Relaxed surfaces of Mg3HgPt6Ga2 (P4/mmm)

Miller indices refer to the conventional cell with roughly a = 4.1 Å, c = 11.0 Å. A slab's termination, or an adsorbate's site, needn't be the most stable one. Unless it was free, the lattice is the bulk crystal's, which may come from another functional.

A (113) slab (8 Ga, 4 Hg, 12 Mg and 24 Pt atoms), relaxed in RPBE:
48
Lattice="5.8993 0 0 2.9496 14.2853 0 0 0 21.4891" pbc="T T F"
Mg 2.948 4.167 6.948
Hg 2.952 8.97 6.922
Mg 2.948 13.837 7.065
Ga 5.897 4.174 7.235
Pt 1.497 6.449 7.312
Pt 4.397 6.448 7.313
Mg 5.9 9.031 7.297
Ga 5.897 13.802 7.283
Pt 1.483 1.865 7.377
Pt 4.412 1.865 7.376
Pt 4.449 11.551 7.472
Pt 7.348 11.552 7.474
Pt 1.499 4.463 9.435
Pt 4.396 4.464 9.434
Ga 2.948 2.226 9.545
Mg 5.898 2.199 9.566
Hg 5.9 6.997 9.65
Mg 2.949 7.096 9.589
Ga 2.95 11.781 9.575
Pt 4.388 14.127 9.581
Pt 7.407 14.126 9.58
Pt 4.429 9.525 9.711
Pt 7.371 9.526 9.708
Mg 5.898 11.841 9.687
Mg 2.95 0.285 11.802
Pt 1.478 2.6 11.781
Pt 4.42 2.602 11.778
Hg 2.949 5.13 11.839
Ga 5.899 0.345 11.914
Mg 5.9 5.03 11.9
Mg 2.951 9.927 11.923
Ga 5.901 9.9 11.944
Pt 4.391 12.286 11.909
Pt 7.41 12.285 11.908
Pt 4.453 7.662 12.055
Pt 7.349 7.663 12.054
Pt 1.501 0.574 14.015
Pt 4.4 0.575 14.017
Pt 4.437 10.261 14.113
Pt 7.366 10.261 14.112
Mg 2.949 3.096 14.192
Pt 1.452 5.678 14.177
Pt 4.452 5.679 14.176
Ga 5.901 12.61 14.206
Ga 2.952 7.952 14.254
Mg 2.951 12.575 14.424
Mg 5.901 7.96 14.541
Hg 5.897 3.157 14.567

A (113) slab with Cl added as an adsorbate (1 Cl, 8 Ga, 4 Hg, 12 Mg and 24 Pt atoms), relaxed in RPBE with the first 24 atoms held:
49
Lattice="5.8993 0 0 2.9496 14.2853 0 0 0 21.4891" pbc="T T F"
Mg 2.948 4.167 5.698
Hg 2.952 8.97 5.672
Mg 2.948 13.837 5.815
Ga 5.897 4.174 5.985
Mg 5.9 9.031 6.047
Ga 5.897 13.802 6.033
Pt 1.483 1.865 6.127
Pt 4.412 1.865 6.126
Pt 1.497 6.449 6.062
Pt 4.397 6.448 6.063
Pt 4.449 11.551 6.222
Pt 7.348 11.552 6.224
Pt 1.499 4.463 8.185
Pt 4.396 4.464 8.184
Ga 2.948 2.226 8.295
Mg 5.898 2.199 8.316
Mg 2.949 7.096 8.339
Ga 2.95 11.781 8.325
Pt 4.388 14.127 8.331
Pt 7.407 14.126 8.33
Hg 5.9 6.997 8.4
Mg 5.898 11.841 8.437
Pt 4.429 9.525 8.461
Pt 7.371 9.526 8.458
Mg 2.932 0.295 10.536
Pt 4.391 2.617 10.518
Ga 5.875 0.351 10.633
Pt 1.469 2.627 10.571
Hg 2.967 5.121 10.625
Mg 5.942 5.062 10.661
Mg 2.95 9.939 10.659
Ga 5.912 9.901 10.673
Pt 4.38 12.297 10.657
Pt 7.402 12.293 10.651
Pt 7.366 7.635 10.825
Pt 4.471 7.682 10.8
Pt 1.459 0.552 12.738
Pt 4.358 0.527 12.755
Pt 4.449 10.315 12.847
Pt 4.558 5.797 12.893
Pt 7.367 10.322 12.851
Pt 1.604 5.914 13.012
Ga 3.002 8.105 13.006
Ga 5.878 12.625 12.965
Mg 2.845 2.955 13.075
Hg 5.702 3.112 13.144
Mg 2.937 12.588 13.202
Mg 5.932 8.063 13.326
Cl 2.143 4.411 14.953

A (113) slab with Cl added as an adsorbate (1 Cl, 8 Ga, 4 Hg, 12 Mg and 24 Pt atoms), relaxed in RPBE with the first 24 atoms held:
49
Lattice="5.8993 0 0 2.9496 14.2853 0 0 0 21.4891" pbc="T T F"
Mg 2.948 4.167 5.698
Hg 2.952 8.97 5.672
Mg 2.948 13.837 5.815
Ga 5.897 4.174 5.985
Mg 5.9 9.031 6.047
Ga 5.897 13.802 6.033
Pt 1.483 1.865 6.127
Pt 4.412 1.865 6.126
Pt 1.497 6.449 6.062
Pt 4.397 6.448 6.063
Pt 4.449 11.551 6.222
Pt 7.348 11.552 6.224
Pt 1.499 4.463 8.185
Pt 4.396 4.464 8.184
Ga 2.948 2.226 8.295
Mg 5.898 2.199 8.316
Mg 2.949 7.096 8.339
Ga 2.95 11.781 8.325
Pt 4.388 14.127 8.331
Pt 7.407 14.126 8.33
Hg 5.9 6.997 8.4
Mg 5.898 11.841 8.437
Pt 4.429 9.525 8.461
Pt 7.371 9.526 8.458
Mg 2.948 0.295 10.539
Pt 1.496 2.617 10.561
Pt 4.403 2.617 10.566
Hg 2.951 5.135 10.592
Mg 5.899 5.053 10.614
Ga 5.897 0.362 10.682
Mg 2.949 9.94 10.661
Ga 5.9 9.903 10.683
Pt 4.387 12.291 10.656
Pt 7.406 12.29 10.658
Pt 4.452 7.678 10.793
Pt 7.349 7.676 10.789
Pt 1.488 0.539 12.748
Pt 4.402 0.527 12.747
Pt 1.439 5.73 12.909
Pt 4.464 5.726 12.913
Pt 4.429 10.248 12.852
Pt 7.373 10.244 12.857
Ga 5.896 12.542 12.917
Ga 2.951 7.953 13.002
Mg 2.958 3.225 13.129
Hg 5.909 3.235 13.152
Mg 2.949 12.555 13.167
Mg 5.9 7.986 13.324
Cl 2.976 1.69 14.996
